Relaxed crystal structures

K2NaCrF6 (Fm-3m), relaxed in PBE:
{"group": "Fm-3m", "cell": {"a": 8.408}, "sites": [["K", "8c", 0.25, 0.25, 0.25], ["Na", "4a", 0, 0, 0], ["Cr", "4b", 0.5, 0.5, 0.5], ["F", "24e", 0.2705, 0, 0]]}

NaCrS2 (R-3m), relaxed in PBE:
{"group": "R-3m", "cell": {"a": 3.567, "c": 19.572}, "sites": [["Cr", "3a", 0, 0, 0], ["Na", "3b", 0, 0, 0.5], ["S", "6c", 0, 0, 0.2672]]}

NaCrF3 (P-1), relaxed in PBE:
{"group": "P-1", "cell": {"a": 5.608, "b": 5.745, "c": 8.55, "alpha": 89.11, "beta": 86.78, "gamma": 82.92}, "sites": [["Cr", "1d", 0.5, 0, 0], ["Cr", "1c", 0, 0.5, 0], ["Cr", "1f", 0.5, 0, 0.5], ["Cr", "1g", 0, 0.5, 0.5], ["Na", "2i", 0.9691, 0.0599, 0.2374], ["Na", "2i", 0.4985, 0.4547, 0.7285], ["F", "2i", 0.7314, 0.337, 0.0838], ["F", "2i", 0.6781, 0.2663, 0.4456], ["F", "2i", 0.1844, 0.1853, 0.952], ["F", "2i", 0.2127, 0.2176, 0.5831], ["F", "2i", 0.1274, 0.4261, 0.2862], ["F", "2i", 0.6264, 0.0711, 0.7875]]}

NaMnCrF6 (R3), relaxed in PBE:
{"group": "R3", "cell": {"a": 5.535, "c": 13.996}, "sites": [["Cr", "3a", 0, 0, 0], ["Mn", "3a", 0, 0, 0.5013], ["Na", "3a", 0, 0, 0.2734], ["F", "9b", 0.2296, 0.3259, 0.0771], ["F", "9b", 0.7561, 0.681, 0.9194]]}

NaCrO2 (R-3m), relaxed in PBE:
{"group": "R-3m", "cell": {"a": 2.987, "c": 16.124}, "sites": [["Cr", "3a", 0, 0, 0], ["Na", "3b", 0, 0, 0.5], ["O", "6c", 0, 0, 0.2674]]}

NaNiCrF6 (R3), relaxed in PBE:
{"group": "R3", "cell": {"a": 5.454, "c": 13.4}, "sites": [["Cr", "3a", 0, 0, 0], ["Ni", "3a", 0, 0, 0.5007], ["Na", "3a", 0, 0, 0.2416], ["F", "9b", 0.2305, 0.3222, 0.0833], ["F", "9b", 0.7535, 0.6763, 0.9186]]}

NaCrS2 (Fd-3m), relaxed in PBE:
{"group": "Fd-3m", "origin": 2, "cell": {"a": 10.437}, "sites": [["Na", "16c", 0, 0, 0], ["Cr", "16d", 0.5, 0.5, 0.5], ["S", "32e", 0.2658, 0.2658, 0.2658]]}

NaMnCrO4 (Imma), relaxed in PBE:
{"group": "Imma", "cell": {"a": 5.974, "b": 6.088, "c": 8.51}, "sites": [["Na", "4e", 0, 0.25, 0.125], ["Cr", "4b", 0, 0, 0.5], ["Mn", "4d", 0.25, 0.25, 0.75], ["O", "8h", 0, 0.9565, 0.2656], ["O", "8i", 0.2853, 0.25, 0.9745]]}

NaLiCr2S4 (Imma), relaxed in PBE:
{"group": "Imma", "cell": {"a": 7.302, "b": 7.206, "c": 10.261}, "sites": [["Na", "4a", 0, 0, 0], ["Li", "4c", 0.25, 0.25, 0.25], ["Cr", "4b", 0, 0, 0.5], ["Cr", "4d", 0.25, 0.25, 0.75], ["S", "8h", 0, 0.9791, 0.2648], ["S", "8i", 0.2798, 0.25, 0.9892]]}

NaCr3Se5 (Cm), relaxed in PBE:
{"group": "Cm", "cell": {"a": 13.218, "b": 3.682, "c": 9.238, "beta": 122.24}, "sites": [["Cr", "2a", 0, 0, 0], ["Cr", "2a", 0.4013, 0, 0.5874], ["Cr", "2a", 0.5926, 0, 0.3999], ["Na", "2a", 0.1941, 0, 0.7976], ["Se", "2a", -0.0277, 0, 0.4619], ["Se", "2a", 0.1769, 0, 0.3105], ["Se", "2a", 0.8142, 0, 0.6781], ["Se", "2a", 0.4215, 0, 0.0997], ["Se", "2a", 0.575, 0, 0.8927]]}

NaMnCrF6 (P-31c), relaxed in PBE:
{"group": "P-31c", "cell": {"a": 5.375, "c": 9.115}, "sites": [["Mn", "2b", 0, 0, 0], ["Na", "2c", "1/3", "2/3", 0.25], ["Cr", "2d", "2/3", "1/3", 0.25], ["F", "12i", 0.3574, 0.0484, 0.1287]]}
